Relaxed surfaces of ScMg2BO5 (P2/m)

Miller indices refer to the conventional cell with roughly a = 10.8 Å, b = 3.1 Å, c = 5.5 Å, beta = 94.8°. A slab's termination, or an adsorbate's site, needn't be the most stable one. Unless it was free, the lattice is the bulk crystal's, which may come from another functional.

A (001) slab (8 B, 16 Mg, 40 O and 8 Sc atoms), relaxed in r2SCAN:
72
Lattice="6.1601 0 0 0 10.7244 0 0 0 25.8434" pbc="T T F"
O 0 2.667 7.538
Sc 0 0.112 7.702
Mg 0 4.651 7.822
O 3.08 3.583 8.238
O 1.405 9.754 8.341
O 4.755 9.754 8.341
O 1.379 5.964 8.575
O 4.781 5.964 8.575
B 0 2.519 8.89
Mg 1.529 7.94 8.936
Mg 4.631 7.94 8.936
O 3.08 1.343 9.26
B 3.08 2.693 9.269
O 0 1.23 9.4
Sc 3.08 5.195 9.475
O 0 3.61 9.737
O 3.08 7.668 10.15
Mg 1.628 0.266 10.162
Mg 4.532 0.266 10.162
O 0 7.769 10.198
Sc 0 5.668 10.293
O 3.08 3.381 10.515
O 3.08 9.834 11.122
O 0 9.88 11.205
B 3.08 8.468 11.299
B 0 8.531 11.369
O 1.5 5.354 11.537
O 4.661 5.354 11.537
O 1.54 1.372 11.913
O 4.62 1.372 11.913
Mg 1.603 3.324 11.875
Mg 4.557 3.324 11.875
O 0 7.888 12.569
O 3.08 7.927 12.562
Mg 3.08 5.856 12.704
Sc 3.08 0.41 12.933
Sc 0 0.463 12.91
Mg 0 5.741 13.139
O 0 3.67 13.282
O 3.08 3.709 13.274
O 1.54 10.225 13.931
O 4.62 10.225 13.931
Mg 1.477 8.274 13.968
Mg 4.683 8.274 13.968
O 1.58 6.243 14.307
O 4.58 6.243 14.307
B 0 3.129 14.544
B 3.08 3.066 14.475
O 3.08 1.717 14.638
O 0 1.763 14.721
O 0 8.216 15.329
O 3.08 3.828 15.645
Sc 3.08 5.929 15.55
Mg 1.452 0.607 15.681
Mg 4.708 0.607 15.681
O 0 3.929 15.694
O 3.08 7.987 16.107
Sc 0 6.402 16.369
O 3.08 10.368 16.443
B 0 8.904 16.574
O 0 10.254 16.583
Mg 1.551 3.657 16.907
Mg 4.609 3.657 16.907
B 3.08 9.078 16.953
O 1.701 5.633 17.268
O 4.459 5.633 17.268
O 1.675 1.844 17.502
O 4.485 1.844 17.502
O 0 8.015 17.606
Mg 3.08 6.946 18.022
Sc 3.08 0.761 18.142
O 3.08 8.93 18.305

A (001) slab (12 B, 24 Mg, 60 O and 12 Sc atoms), relaxed in r2SCAN with the first 44 atoms held:
108
Lattice="6.1601 0 0 0 10.7244 0 0 0 31.3151" pbc="T T F"
O 0 7.893 12.567
O 3.08 7.893 12.567
Sc 0 0.436 12.922
Sc 3.08 0.436 12.922
Mg 0 5.799 12.922
Mg 3.08 5.799 12.922
O 0 3.704 13.276
O 3.08 3.704 13.276
Mg 1.54 8.309 14.042
Mg 4.62 8.309 14.042
O 1.54 10.245 13.958
O 4.62 10.245 13.958
O 1.54 6.212 14.264
O 4.62 6.212 14.264
B 0 3.12 14.537
B 3.08 3.12 14.537
O 0 1.749 14.665
O 3.08 1.749 14.665
O 0 8.138 15.619
O 3.08 8.138 15.619
Mg 1.54 0.655 15.658
Mg 4.62 0.655 15.658
O 0 3.895 15.696
O 3.08 3.895 15.696
Sc 0 6.017 15.658
Sc 3.08 6.017 15.658
O 0 10.284 16.65
O 3.08 10.284 16.65
B 0 8.914 16.778
B 3.08 8.914 16.778
O 1.54 5.822 17.051
O 4.62 5.822 17.051
Mg 1.54 3.725 17.273
Mg 4.62 3.725 17.273
O 1.54 1.789 17.357
O 4.62 1.789 17.357
O 0 8.329 18.039
O 3.08 8.329 18.039
Sc 0 0.873 18.393
Sc 3.08 0.873 18.393
Mg 0 6.235 18.393
Mg 3.08 6.235 18.393
O 0 4.141 18.748
O 3.08 4.141 18.748
O 0 2.636 7.513
Sc 0 0.098 7.698
Mg 0 4.627 7.791
O 3.08 3.597 8.273
O 1.407 9.745 8.342
O 4.753 9.745 8.342
O 1.38 5.954 8.57
O 4.78 5.954 8.57
B 0 2.5 8.868
Mg 1.531 7.931 8.936
Mg 4.629 7.931 8.936
O 3.08 1.344 9.273
B 3.08 2.697 9.292
O 0 1.218 9.393
Sc 3.08 5.208 9.544
O 0 3.6 9.7
O 3.08 7.66 10.147
Mg 1.628 0.256 10.161
Mg 4.532 0.256 10.161
Sc 0 5.643 10.226
O 0 7.756 10.2
O 3.08 3.372 10.544
O 3.08 9.816 11.144
O 0 9.876 11.197
B 3.08 8.441 11.311
B 0 8.529 11.362
O 1.5 5.361 11.518
O 4.66 5.361 11.518
O 1.538 1.364 11.916
O 4.622 1.364 11.916
Mg 1.601 3.323 11.895
Mg 4.56 3.323 11.895
Mg 1.48 8.711 19.42
Mg 4.681 8.711 19.42
O 1.542 10.67 19.399
O 4.618 10.67 19.399
O 1.58 6.673 19.797
O 4.58 6.673 19.797
B 3.08 3.504 19.954
B 0 3.593 20.004
O 3.08 2.157 20.118
O 0 2.218 20.171
O 0 8.662 20.771
O 3.08 4.277 21.115
Sc 3.08 6.391 21.089
Mg 1.452 1.053 21.154
Mg 4.708 1.053 21.154
O 0 4.374 21.168
O 3.08 8.434 21.615
Sc 0 6.826 21.771
O 3.08 0.091 21.922
B 0 9.337 22.023
O 0 10.689 22.043
Mg 1.549 4.102 22.379
Mg 4.611 4.102 22.379
B 3.08 9.533 22.447
O 1.7 6.079 22.745
O 4.46 6.079 22.745
O 1.673 2.288 22.973
O 4.487 2.288 22.973
O 0 8.436 23.042
Mg 3.08 7.407 23.524
Sc 3.08 1.211 23.617
O 3.08 9.397 23.802
